Relaxed structures from a DFT study of Ni on C's site in C (Fd-3m)

They can include metastable forms and reference structures, such as a clean host or a free molecule. Learned potentials proposed many of the starting structures, and made any amorphous part.

A periodic cell (C215Ni, charge -1, net moment 3 μB), relaxed in HSE06:
216
Lattice="0 0 10.6793 0 -10.6793 0 10.6793 0 0" pbc="T T T"
C 4.135 -6.805 0.314
C 2.094 -4.764 0.314
C 0.442 -10.236 0.445
C 4.006 -10.237 0.444
C 7.571 -10.241 0.445
C 2.227 -8.458 0.447
C 5.811 -8.481 0.446
C 9.342 -8.457 0.445
C 0.441 -6.673 0.447
C 7.567 -6.676 0.444
C 5.789 -4.897 0.447
C 9.342 -4.893 0.444
C 0.419 -3.088 0.446
C 4.003 -3.111 0.447
C 7.567 -3.112 0.445
C 2.224 -1.333 0.444
C 5.788 -1.333 0.445
C 9.338 -1.329 0.445
C 6.688 -9.358 1.332
C 10.221 -9.358 1.337
C 3.115 -9.346 1.335
C 4.923 -7.593 1.316
C 8.455 -7.566 1.335
Ni 3.115 -5.785 1.335
C 6.677 -5.785 1.335
C 10.233 -5.785 1.335
C 1.307 -3.977 1.316
C 8.455 -4.004 1.335
C 3.115 -2.223 1.335
C 6.688 -2.211 1.337
C 10.221 -2.211 1.332
C 1.334 -0.445 1.335
C 4.896 -0.445 1.335
C 8.455 -0.445 1.335
C 1.307 -7.593 1.353
C 4.923 -3.977 1.353
C 2.224 -10.237 2.226
C 5.788 -10.236 2.225
C 9.338 -10.241 2.225
C 0.419 -8.481 2.224
C 4.003 -8.458 2.223
C 7.567 -8.457 2.225
C 5.789 -6.673 2.223
C 9.342 -6.676 2.226
C 0.441 -4.897 2.223
C 7.567 -4.893 2.226
C 2.227 -3.111 2.223
C 5.811 -3.088 2.224
C 9.342 -3.112 2.225
C 0.442 -1.333 2.225
C 4.006 -1.333 2.226
C 7.571 -1.329 2.225
C 2.094 -6.805 2.355
C 4.135 -4.764 2.355
C 1.33 -9.354 3.12
C 4.894 -9.345 3.114
C 8.453 -9.346 3.116
C 3.096 -7.593 3.143
C 6.675 -7.563 3.114
C 10.225 -7.57 3.12
C 1.307 -5.803 3.143
C 4.923 -5.766 3.143
C 8.455 -5.785 3.116
C 3.133 -3.977 3.143
C 6.685 -4 3.12
C 10.234 -4.006 3.114
C 1.336 -2.224 3.114
C 4.9 -2.215 3.12
C 8.456 -2.223 3.116
C 3.115 -0.445 3.116
C 6.677 -0.443 3.116
C 10.232 -0.447 3.116
C 0.442 -10.239 4.007
C 4.005 -10.236 4.008
C 7.564 -10.234 4.005
C 2.226 -8.481 4.031
C 5.783 -8.453 4.003
C 9.34 -8.457 4.007
C 0.419 -6.673 4.031
C 4.003 -6.673 4.009
C 7.567 -6.675 4.008
C 2.227 -4.897 4.009
C 5.811 -4.896 4.031
C 9.342 -4.895 4.008
C 0.446 -3.116 4.003
C 4.004 -3.088 4.031
C 7.569 -3.112 4.007
C 2.225 -1.333 4.008
C 5.787 -1.331 4.007
C 9.345 -1.336 4.005
C 3.112 -9.358 4.908
C 6.674 -9.344 4.894
C 10.233 -9.346 4.896
C 1.33 -7.57 4.904
C 4.894 -7.564 4.895
C 8.453 -7.566 4.897
C 3.115 -5.785 4.897
C 6.688 -5.782 4.908
C 10.221 -5.787 4.908
C 1.336 -4.006 4.895
C 4.9 -4 4.904
C 8.456 -4.003 4.897
C 3.117 -2.211 4.908
C 6.676 -2.223 4.896
C 10.235 -2.226 4.894
C 1.333 -0.447 4.897
C 4.896 -0.443 4.897
C 8.455 -0.445 4.895
C 2.225 -10.241 5.791
C 5.785 -10.234 5.784
C 9.344 -10.235 5.785
C 0.442 -8.457 5.789
C 4.005 -8.457 5.787
C 7.564 -8.455 5.784
C 2.224 -6.676 5.787
C 5.788 -6.675 5.787
C 9.338 -6.675 5.791
C 0.442 -4.895 5.787
C 4.006 -4.893 5.787
C 7.571 -4.895 5.791
C 2.225 -3.112 5.787
C 5.787 -3.112 5.789
C 9.345 -3.114 5.784
C 0.444 -1.336 5.784
C 4.005 -1.329 5.791
C 7.565 -1.334 5.785
C 1.333 -9.346 6.676
C 4.896 -9.347 6.673
C 8.455 -9.345 6.675
C 3.115 -7.566 6.675
C 6.677 -7.566 6.673
C 10.232 -7.566 6.676
C 1.334 -5.785 6.675
C 4.896 -5.785 6.675
C 8.455 -5.785 6.675
C 3.115 -4.004 6.675
C 6.677 -4.003 6.676
C 10.232 -4.003 6.673
C 1.333 -2.223 6.673
C 4.896 -2.223 6.676
C 8.455 -2.224 6.675
C 3.115 -0.445 6.675
C 6.675 -0.445 6.675
C 10.234 -0.445 6.675
C 0.444 -10.234 7.565
C 4.005 -10.241 7.558
C 7.565 -10.235 7.564
C 2.225 -8.457 7.562
C 5.787 -8.457 7.56
C 9.345 -8.455 7.565
C 0.442 -6.675 7.562
C 4.006 -6.676 7.562
C 7.571 -6.675 7.558
C 2.224 -4.893 7.562
C 5.788 -4.895 7.562
C 9.338 -4.895 7.558
C 0.442 -3.112 7.56
C 4.005 -3.112 7.562
C 7.564 -3.114 7.565
C 2.225 -1.329 7.558
C 5.785 -1.336 7.565
C 9.344 -1.334 7.564
C 3.117 -9.358 8.441
C 4.9 -7.57 8.445
C 6.688 -5.787 8.441
C 10.221 -5.782 8.441
C 1.33 -4 8.445
C 3.112 -2.211 8.441
C 6.676 -9.346 8.453
C 10.235 -9.344 8.455
C 1.336 -7.563 8.454
C 8.456 -7.566 8.452
C 3.115 -5.785 8.452
C 4.894 -4.006 8.454
C 8.453 -4.003 8.452
C 6.674 -2.226 8.455
C 10.233 -2.223 8.453
C 1.333 -0.443 8.452
C 4.896 -0.447 8.452
C 8.455 -0.445 8.454
C 2.225 -10.236 9.342
C 5.787 -10.239 9.342
C 9.345 -10.234 9.344
C 0.446 -8.453 9.346
C 4.004 -8.481 9.318
C 7.569 -8.457 9.342
C 2.227 -6.673 9.341
C 5.811 -6.673 9.318
C 9.342 -6.675 9.342
C 0.419 -4.896 9.318
C 4.003 -4.897 9.341
C 7.567 -4.895 9.342
C 2.226 -3.088 9.318
C 5.783 -3.116 9.346
C 9.34 -3.112 9.342
C 0.442 -1.331 9.342
C 4.005 -1.333 9.342
C 7.564 -1.336 9.344
C 4.9 -9.354 10.229
C 1.336 -9.345 10.235
C 8.456 -9.347 10.233
C 3.133 -7.593 10.206
C 6.685 -7.57 10.229
C 10.234 -7.563 10.235
C 1.307 -5.766 10.206
C 4.923 -5.803 10.206
C 8.455 -5.785 10.233
C 3.096 -3.977 10.206
C 6.675 -4.006 10.235
C 10.225 -4 10.229
C 1.33 -2.215 10.229
C 4.894 -2.224 10.235
C 8.453 -2.223 10.233
C 3.115 -0.445 10.233
C 6.677 -0.447 10.233
C 10.232 -0.443 10.233

A periodic cell (C215Ni, charge +2), relaxed in HSE06:
216
Lattice="0 0 10.6793 0 -10.6793 0 10.6793 0 0" pbc="T T T"
C 4.135 -6.806 0.313
C 2.093 -4.764 0.313
C 0.442 -10.237 0.444
C 4.006 -10.239 0.442
C 7.568 -10.239 0.442
C 2.226 -8.467 0.446
C 5.807 -8.478 0.432
C 9.341 -8.457 0.444
C 0.432 -6.673 0.446
C 7.568 -6.677 0.442
C 5.796 -4.897 0.446
C 9.339 -4.893 0.442
C 0.42 -3.091 0.432
C 4.002 -3.103 0.446
C 7.566 -3.113 0.444
C 2.222 -1.331 0.442
C 5.786 -1.333 0.444
C 9.339 -1.331 0.442
C 3.114 -9.352 1.334
C 6.682 -9.353 1.335
C 10.225 -9.353 1.332
C 1.314 -7.585 1.333
C 4.914 -7.585 1.335
C 8.454 -7.567 1.334
Ni 3.114 -5.785 1.334
C 6.681 -5.785 1.334
C 10.226 -5.785 1.334
C 1.314 -3.985 1.335
C 4.914 -3.985 1.333
C 8.454 -4.003 1.334
C 3.114 -2.218 1.334
C 6.682 -2.216 1.332
C 10.225 -2.216 1.335
C 1.332 -0.445 1.334
C 4.896 -0.445 1.334
C 8.454 -0.445 1.334
C 2.222 -10.239 2.226
C 5.786 -10.237 2.224
C 9.339 -10.239 2.226
C 0.42 -8.478 2.236
C 4.002 -8.467 2.222
C 7.566 -8.457 2.224
C 5.796 -6.673 2.222
C 9.339 -6.677 2.226
C 0.432 -4.897 2.222
C 7.568 -4.893 2.226
C 2.226 -3.103 2.222
C 5.807 -3.091 2.236
C 9.341 -3.113 2.224
C 0.442 -1.333 2.224
C 4.006 -1.331 2.226
C 7.568 -1.331 2.226
C 2.093 -6.806 2.355
C 4.135 -4.764 2.355
C 1.329 -9.355 3.119
C 4.896 -9.348 3.116
C 8.452 -9.347 3.116
C 3.115 -7.585 3.134
C 6.677 -7.567 3.116
C 10.223 -7.57 3.119
C 1.314 -5.784 3.134
C 4.914 -5.786 3.134
C 8.454 -5.785 3.116
C 3.113 -3.985 3.134
C 6.684 -4 3.119
C 10.23 -4.003 3.115
C 1.332 -2.222 3.116
C 4.899 -2.215 3.119
C 8.455 -2.223 3.116
C 3.114 -0.445 3.116
C 6.676 -0.444 3.116
C 10.231 -0.447 3.116
C 0.439 -10.241 4.008
C 4.004 -10.237 4.006
C 7.564 -10.235 4.005
C 2.212 -8.478 4.027
C 5.784 -8.455 4.004
C 9.337 -8.459 4.008
C 0.42 -6.687 4.027
C 4.002 -6.673 4.016
C 7.566 -6.675 4.006
C 2.226 -4.897 4.016
C 5.807 -4.883 4.027
C 9.341 -4.895 4.006
C 0.444 -3.115 4.004
C 4.016 -3.091 4.027
C 7.57 -3.11 4.008
C 2.224 -1.333 4.006
C 5.788 -1.329 4.008
C 9.343 -1.335 4.005
C 3.115 -9.353 4.902
C 6.674 -9.345 4.894
C 10.231 -9.347 4.896
C 1.329 -7.57 4.904
C 4.896 -7.567 4.897
C 8.452 -7.567 4.896
C 3.114 -5.785 4.901
C 6.682 -5.786 4.902
C 10.225 -5.783 4.902
C 1.332 -4.003 4.897
C 4.899 -4 4.904
C 8.455 -4.003 4.896
C 3.112 -2.216 4.902
C 6.676 -2.223 4.896
C 10.233 -2.225 4.894
C 1.332 -0.447 4.896
C 4.896 -0.444 4.896
C 8.454 -0.445 4.895
C 2.222 -10.239 5.788
C 5.785 -10.235 5.784
C 9.342 -10.236 5.785
C 0.439 -8.459 5.79
C 4.004 -8.457 5.786
C 7.564 -8.456 5.784
C 2.222 -6.677 5.788
C 5.786 -6.675 5.786
C 9.339 -6.677 5.788
C 0.442 -4.895 5.786
C 4.006 -4.893 5.788
C 7.568 -4.893 5.788
C 2.224 -3.113 5.786
C 5.788 -3.11 5.79
C 9.343 -3.113 5.784
C 0.442 -1.335 5.784
C 4.006 -1.331 5.788
C 7.565 -1.334 5.785
C 1.332 -9.347 6.675
C 4.896 -9.347 6.672
C 8.454 -9.346 6.674
C 3.114 -7.567 6.674
C 6.676 -7.566 6.672
C 10.231 -7.567 6.675
C 1.332 -5.785 6.673
C 4.896 -5.785 6.674
C 8.454 -5.785 6.674
C 3.114 -4.003 6.674
C 6.676 -4.003 6.675
C 10.231 -4.003 6.672
C 1.332 -2.223 6.672
C 4.896 -2.223 6.675
C 8.454 -2.224 6.674
C 3.114 -0.445 6.673
C 6.675 -0.445 6.674
C 10.232 -0.445 6.673
C 0.442 -10.235 7.563
C 4.006 -10.239 7.559
C 7.565 -10.236 7.562
C 2.224 -8.457 7.561
C 5.788 -8.459 7.557
C 9.343 -8.456 7.563
C 0.442 -6.675 7.561
C 4.006 -6.677 7.559
C 7.568 -6.677 7.559
C 2.222 -4.893 7.559
C 5.786 -4.895 7.561
C 9.339 -4.893 7.559
C 0.439 -3.11 7.557
C 4.004 -3.113 7.561
C 7.564 -3.113 7.563
C 2.222 -1.331 7.559
C 5.785 -1.335 7.563
C 9.342 -1.334 7.562
C 3.112 -9.353 8.445
C 4.899 -7.57 8.443
C 3.114 -5.785 8.446
C 6.682 -5.783 8.445
C 10.225 -5.786 8.445
C 1.329 -4 8.443
C 3.115 -2.216 8.445
C 6.676 -9.347 8.451
C 10.233 -9.345 8.453
C 1.332 -7.567 8.45
C 8.455 -7.566 8.451
C 4.896 -4.003 8.45
C 8.452 -4.003 8.451
C 6.674 -2.225 8.453
C 10.231 -2.223 8.451
C 1.332 -0.444 8.451
C 4.896 -0.447 8.451
C 8.454 -0.445 8.452
C 2.224 -10.237 9.341
C 5.788 -10.241 9.339
C 9.343 -10.234 9.342
C 0.444 -8.455 9.343
C 4.016 -8.478 9.32
C 7.57 -8.459 9.339
C 2.226 -6.673 9.331
C 5.807 -6.687 9.32
C 9.341 -6.675 9.341
C 0.42 -4.883 9.319
C 4.002 -4.897 9.331
C 7.566 -4.895 9.341
C 2.212 -3.091 9.32
C 5.784 -3.115 9.343
C 9.337 -3.11 9.339
C 0.439 -1.329 9.339
C 4.004 -1.333 9.341
C 7.564 -1.335 9.342
C 4.899 -9.355 10.228
C 1.332 -9.348 10.231
C 8.455 -9.347 10.232
C 3.113 -7.585 10.213
C 6.684 -7.57 10.228
C 10.23 -7.566 10.231
C 1.314 -5.786 10.213
C 4.914 -5.784 10.213
C 8.454 -5.785 10.231
C 3.115 -3.985 10.213
C 6.677 -4.003 10.231
C 10.223 -4 10.228
C 1.329 -2.215 10.228
C 4.896 -2.222 10.231
C 8.452 -2.223 10.232
C 3.114 -0.445 10.231
C 6.676 -0.447 10.232
C 10.231 -0.444 10.231

A periodic cell (C215Ni, charge +1, net moment 1 μB), relaxed in HSE06:
216
Lattice="0 0 10.6793 0 -10.6793 0 10.6793 0 0" pbc="T T T"
C 2.051 -4.789 0.27
C 0.443 -10.237 0.443
C 4.005 -10.238 0.444
C 7.566 -10.238 0.444
C 2.225 -8.462 0.444
C 5.802 -8.471 0.441
C 9.341 -8.459 0.442
C 4.098 -6.78 0.35
C 0.429 -6.674 0.436
C 7.567 -6.677 0.444
C 5.796 -4.897 0.449
C 9.339 -4.894 0.44
C 0.418 -3.093 0.433
C 7.566 -3.113 0.445
C 2.223 -1.335 0.442
C 5.785 -1.336 0.446
C 9.339 -1.33 0.442
C 3.999 -3.117 0.45
C 6.681 -9.352 1.336
C 10.228 -9.352 1.332
C 3.115 -9.349 1.334
C 1.32 -7.578 1.33
C 4.911 -7.578 1.337
C 8.455 -7.568 1.334
C 6.682 -5.787 1.337
C 10.227 -5.787 1.33
Ni 3.115 -5.673 1.334
C 1.304 -3.99 1.32
C 4.926 -3.99 1.348
C 8.455 -4.004 1.334
C 3.115 -2.226 1.334
C 6.686 -2.216 1.336
C 10.224 -2.216 1.332
C 1.334 -0.447 1.333
C 4.896 -0.447 1.335
C 8.455 -0.444 1.334
C 2.225 -10.238 2.224
C 5.787 -10.237 2.225
C 9.343 -10.238 2.224
C 0.429 -8.471 2.227
C 4.005 -8.462 2.224
C 7.568 -8.459 2.225
C 5.801 -6.674 2.232
C 9.342 -6.677 2.224
C 0.434 -4.897 2.218
C 7.571 -4.894 2.227
C 2.231 -3.117 2.218
C 5.812 -3.093 2.235
C 9.343 -3.113 2.223
C 0.445 -1.336 2.222
C 4.007 -1.335 2.226
C 7.57 -1.33 2.226
C 2.132 -6.78 2.317
C 4.179 -4.789 2.398
C 1.334 -9.351 3.115
C 4.897 -9.347 3.116
C 8.456 -9.348 3.115
C 3.119 -7.578 3.129
C 6.682 -7.568 3.118
C 10.229 -7.569 3.115
C 1.323 -5.785 3.126
C 8.457 -5.786 3.116
C 3.129 -3.99 3.145
C 6.691 -4.001 3.125
C 10.233 -4.005 3.113
C 1.337 -2.229 3.112
C 4.902 -2.217 3.121
C 8.458 -2.222 3.116
C 3.116 -0.447 3.115
C 6.678 -0.444 3.116
C 10.235 -0.447 3.114
C 4.948 -5.781 3.167
C 0.444 -10.239 4.005
C 4.006 -10.237 4.006
C 7.566 -10.235 4.005
C 2.222 -8.471 4.02
C 5.787 -8.456 4.006
C 9.343 -8.459 4.006
C 0.43 -6.682 4.019
C 4.013 -6.674 4.02
C 7.571 -6.676 4.009
C 2.231 -4.897 4.015
C 5.826 -4.892 4.045
C 9.345 -4.895 4.005
C 0.447 -3.117 4.002
C 4.016 -3.093 4.031
C 7.573 -3.111 4.009
C 2.227 -1.336 4.004
C 5.79 -1.33 4.009
C 9.347 -1.335 4.004
C 3.117 -9.352 4.9
C 6.676 -9.346 4.895
C 10.235 -9.347 4.894
C 1.334 -7.569 4.899
C 4.899 -7.568 4.901
C 8.456 -7.568 4.896
C 3.119 -5.787 4.901
C 6.695 -5.786 4.914
C 10.229 -5.785 4.899
C 1.336 -4.005 4.896
C 4.906 -4.001 4.91
C 8.459 -4.004 4.897
C 3.117 -2.216 4.905
C 6.679 -2.223 4.897
C 10.236 -2.225 4.892
C 1.335 -0.447 4.893
C 4.897 -0.444 4.897
C 8.456 -0.446 4.894
C 2.225 -10.238 5.785
C 5.787 -10.235 5.785
C 9.345 -10.236 5.784
C 0.443 -8.459 5.785
C 4.007 -8.459 5.787
C 7.566 -8.457 5.785
C 2.225 -6.677 5.786
C 5.79 -6.676 5.79
C 9.343 -6.677 5.786
C 0.444 -4.895 5.783
C 4.009 -4.894 5.79
C 7.574 -4.895 5.793
C 2.226 -3.113 5.785
C 5.79 -3.111 5.792
C 9.346 -3.114 5.782
C 0.445 -1.335 5.781
C 4.007 -1.33 5.789
C 7.566 -1.334 5.785
C 1.334 -9.348 6.672
C 4.896 -9.348 6.675
C 8.455 -9.346 6.674
C 3.115 -7.568 6.674
C 6.677 -7.568 6.675
C 10.233 -7.568 6.672
C 1.333 -5.786 6.671
C 4.897 -5.786 6.676
C 8.455 -5.785 6.674
C 3.115 -4.004 6.674
C 6.678 -4.004 6.678
C 10.231 -4.004 6.669
C 1.333 -2.222 6.67
C 4.897 -2.222 6.677
C 8.455 -2.224 6.674
C 3.115 -0.444 6.674
C 6.676 -0.446 6.675
C 10.234 -0.446 6.672
C 0.444 -10.235 7.562
C 4.005 -10.238 7.562
C 7.565 -10.236 7.563
C 2.223 -8.459 7.56
C 5.787 -8.459 7.562
C 9.344 -8.457 7.563
C 0.44 -6.676 7.557
C 4.005 -6.677 7.561
C 7.567 -6.677 7.561
C 2.221 -4.894 7.557
C 5.786 -4.895 7.564
C 9.336 -4.895 7.554
C 0.44 -3.111 7.555
C 4.004 -3.113 7.562
C 7.564 -3.114 7.565
C 2.223 -1.33 7.558
C 5.785 -1.335 7.566
C 9.343 -1.334 7.562
C 3.113 -9.352 8.447
C 1.331 -7.568 8.447
C 4.897 -7.569 8.448
C 3.111 -5.787 8.446
C 6.68 -5.785 8.448
C 10.214 -5.786 8.433
C 1.324 -4.001 8.437
C 3.113 -2.216 8.443
C 10.231 -2.223 8.45
C 6.675 -9.347 8.453
C 10.233 -9.346 8.452
C 8.453 -7.568 8.451
C 4.894 -4.005 8.451
C 8.451 -4.004 8.45
C 6.673 -2.225 8.455
C 1.333 -0.444 8.45
C 4.895 -0.447 8.454
C 8.453 -0.446 8.453
C 2.224 -10.237 9.341
C 5.786 -10.239 9.342
C 9.343 -10.235 9.342
C 0.443 -8.456 9.341
C 4.008 -8.472 9.327
C 7.566 -8.459 9.341
C 2.217 -6.674 9.328
C 5.8 -6.682 9.329
C 9.338 -6.676 9.338
C 0.404 -4.892 9.302
C 4 -4.897 9.332
C 7.565 -4.895 9.342
C 2.214 -3.093 9.316
C 5.783 -3.117 9.345
C 9.336 -3.111 9.338
C 0.44 -1.33 9.338
C 4.003 -1.336 9.343
C 7.562 -1.335 9.343
C 4.897 -9.351 10.232
C 1.333 -9.347 10.231
C 8.454 -9.348 10.232
C 3.111 -7.578 10.218
C 6.68 -7.569 10.232
C 10.228 -7.568 10.229
C 1.282 -5.781 10.18
C 4.908 -5.785 10.221
C 8.452 -5.786 10.231
C 3.101 -3.99 10.202
C 6.677 -4.005 10.234
C 10.218 -4.001 10.222
C 1.328 -2.217 10.226
C 4.893 -2.229 10.235
C 8.451 -2.222 10.231
C 3.114 -0.447 10.232
C 6.674 -0.447 10.233
C 10.231 -0.444 10.231

A periodic cell (C215Ni, net moment 2 μB), relaxed in HSE06:
216
Lattice="0 0 10.6793 0 -10.6793 0 10.6793 0 0" pbc="T T T"
C 2.102 -4.771 0.273
C 0.441 -10.239 0.443
C 4.005 -10.236 0.444
C 7.566 -10.236 0.444
C 2.22 -8.465 0.447
C 5.797 -8.467 0.445
C 9.341 -8.458 0.443
C 4.087 -6.756 0.362
C 0.439 -6.676 0.443
C 7.567 -6.675 0.444
C 5.795 -4.89 0.447
C 9.343 -4.894 0.441
C 0.425 -3.095 0.436
C 4.006 -3.109 0.443
C 7.569 -3.111 0.443
C 2.225 -1.333 0.441
C 5.789 -1.331 0.443
C 9.34 -1.33 0.442
C 3.114 -9.35 1.335
C 10.219 -9.361 1.335
C 6.68 -9.35 1.335
C 1.301 -7.607 1.347
C 4.905 -7.575 1.337
C 8.454 -7.567 1.334
C 6.68 -5.784 1.335
C 10.233 -5.788 1.331
C 1.317 -3.986 1.314
C 4.937 -3.971 1.347
C 8.457 -4.004 1.333
C 3.118 -2.223 1.331
C 6.692 -2.209 1.335
C 10.226 -2.216 1.33
C 1.334 -0.448 1.333
C 4.897 -0.445 1.334
C 8.454 -0.444 1.334
Ni 3.065 -5.735 1.384
C 2.223 -10.241 2.225
C 5.787 -10.236 2.225
C 9.338 -10.243 2.224
C 0.415 -8.488 2.224
C 4.002 -8.465 2.229
C 7.567 -8.457 2.225
C 5.795 -6.671 2.229
C 9.343 -6.678 2.224
C 0.444 -4.902 2.217
C 7.571 -4.893 2.226
C 2.232 -3.114 2.217
C 5.819 -3.085 2.224
C 9.346 -3.114 2.222
C 0.445 -1.337 2.222
C 4.008 -1.333 2.224
C 7.573 -1.329 2.224
C 2.102 -6.845 2.347
C 4.176 -4.772 2.347
C 1.329 -9.36 3.12
C 4.896 -9.348 3.116
C 8.453 -9.348 3.115
C 3.102 -7.607 3.148
C 6.679 -7.566 3.116
C 10.225 -7.574 3.117
C 1.317 -5.805 3.132
C 4.937 -5.772 3.148
C 8.457 -5.786 3.115
C 3.135 -3.986 3.132
C 6.69 -3.999 3.12
C 10.238 -4.008 3.11
C 1.339 -2.228 3.11
C 4.904 -2.215 3.117
C 8.459 -2.224 3.114
C 3.116 -0.448 3.115
C 6.679 -0.444 3.115
C 10.233 -0.45 3.114
C 0.442 -10.243 4.007
C 4.006 -10.239 4.008
C 7.565 -10.235 4.005
C 2.225 -8.488 4.034
C 5.785 -8.455 4.005
C 9.34 -8.46 4.007
C 0.425 -6.683 4.024
C 4.006 -6.676 4.01
C 7.569 -6.676 4.008
C 2.232 -4.902 4.005
C 5.819 -4.894 4.034
C 9.346 -4.897 4.004
C 0.449 -3.119 4
C 4.013 -3.095 4.024
C 7.573 -3.112 4.007
C 2.227 -1.337 4.004
C 5.79 -1.331 4.007
C 9.347 -1.337 4.004
C 3.114 -9.361 4.909
C 6.675 -9.345 4.895
C 10.233 -9.349 4.895
C 1.332 -7.574 4.904
C 4.896 -7.566 4.896
C 8.454 -7.568 4.896
C 3.118 -5.788 4.896
C 6.692 -5.784 4.909
C 10.226 -5.789 4.902
C 1.339 -4.008 4.891
C 4.904 -4.001 4.904
C 8.459 -4.004 4.895
C 3.119 -2.216 4.902
C 6.679 -2.223 4.895
C 10.237 -2.227 4.891
C 1.335 -0.45 4.895
C 4.898 -0.444 4.896
C 8.456 -0.446 4.894
C 2.225 -10.243 5.79
C 5.786 -10.234 5.785
C 9.344 -10.236 5.784
C 0.442 -8.46 5.788
C 4.006 -8.458 5.787
C 7.564 -8.456 5.785
C 2.225 -6.678 5.785
C 5.789 -6.675 5.787
C 9.34 -6.677 5.788
C 0.445 -4.897 5.782
C 4.008 -4.894 5.785
C 7.573 -4.895 5.79
C 2.227 -3.114 5.782
C 5.79 -3.112 5.788
C 9.347 -3.115 5.781
C 0.445 -1.337 5.781
C 4.007 -1.33 5.788
C 7.567 -1.334 5.784
C 1.333 -9.348 6.675
C 4.896 -9.345 6.675
C 8.454 -9.346 6.674
C 3.115 -7.567 6.674
C 6.676 -7.566 6.675
C 10.232 -7.568 6.674
C 1.334 -5.786 6.671
C 4.897 -5.785 6.674
C 8.454 -5.785 6.674
C 3.116 -4.004 6.671
C 6.679 -4.003 6.675
C 10.233 -4.004 6.669
C 1.335 -2.224 6.669
C 4.898 -2.222 6.674
C 8.456 -2.225 6.672
C 3.115 -0.444 6.674
C 6.676 -0.445 6.674
C 10.234 -0.446 6.672
C 0.444 -10.235 7.563
C 4.005 -10.236 7.562
C 7.565 -10.234 7.564
C 2.224 -8.457 7.562
C 5.786 -8.456 7.563
C 9.343 -8.456 7.564
C 0.441 -6.676 7.559
C 4.005 -6.675 7.561
C 7.566 -6.675 7.562
C 2.223 -4.893 7.557
C 5.787 -4.893 7.562
C 9.338 -4.895 7.555
C 0.442 -3.112 7.555
C 4.006 -3.111 7.559
C 7.565 -3.113 7.563
C 2.225 -1.329 7.555
C 5.786 -1.334 7.564
C 9.344 -1.334 7.562
C 3.114 -9.35 8.448
C 1.333 -7.566 8.45
C 3.114 -5.784 8.448
C 6.68 -5.784 8.448
C 10.219 -5.784 8.437
C 1.329 -3.999 8.438
C 4.896 -4.003 8.45
C 8.453 -4.003 8.45
C 3.114 -2.209 8.437
C 10.233 -2.223 8.449
C 1.333 -0.444 8.45
C 6.675 -9.344 8.454
C 10.233 -9.345 8.453
C 4.896 -7.565 8.45
C 8.453 -7.566 8.453
C 6.675 -2.224 8.453
C 4.896 -0.444 8.453
C 8.454 -0.445 8.452
C 2.224 -10.236 9.341
C 5.786 -10.235 9.342
C 9.343 -10.234 9.342
C 0.444 -8.455 9.343
C 4.004 -8.467 9.331
C 7.565 -8.456 9.342
C 2.22 -6.671 9.333
C 5.797 -6.674 9.331
C 9.341 -6.675 9.339
C 0.415 -4.894 9.31
C 4.001 -4.89 9.333
C 7.567 -4.893 9.341
C 2.225 -3.084 9.31
C 5.785 -3.114 9.343
C 9.34 -3.112 9.338
C 0.442 -1.331 9.338
C 4.006 -1.331 9.339
C 7.564 -1.334 9.342
C 1.333 -9.348 10.232
C 4.896 -9.348 10.233
C 8.453 -9.345 10.232
C 3.112 -7.575 10.223
C 6.678 -7.565 10.233
C 10.232 -7.566 10.232
C 1.301 -5.772 10.191
C 4.905 -5.782 10.223
C 8.454 -5.785 10.231
C 3.102 -3.971 10.191
C 6.679 -4.003 10.232
C 10.225 -4.001 10.224
C 1.332 -2.215 10.224
C 4.896 -2.222 10.232
C 8.454 -2.222 10.23
C 3.115 -0.445 10.231
C 6.676 -0.444 10.232
C 10.232 -0.444 10.23
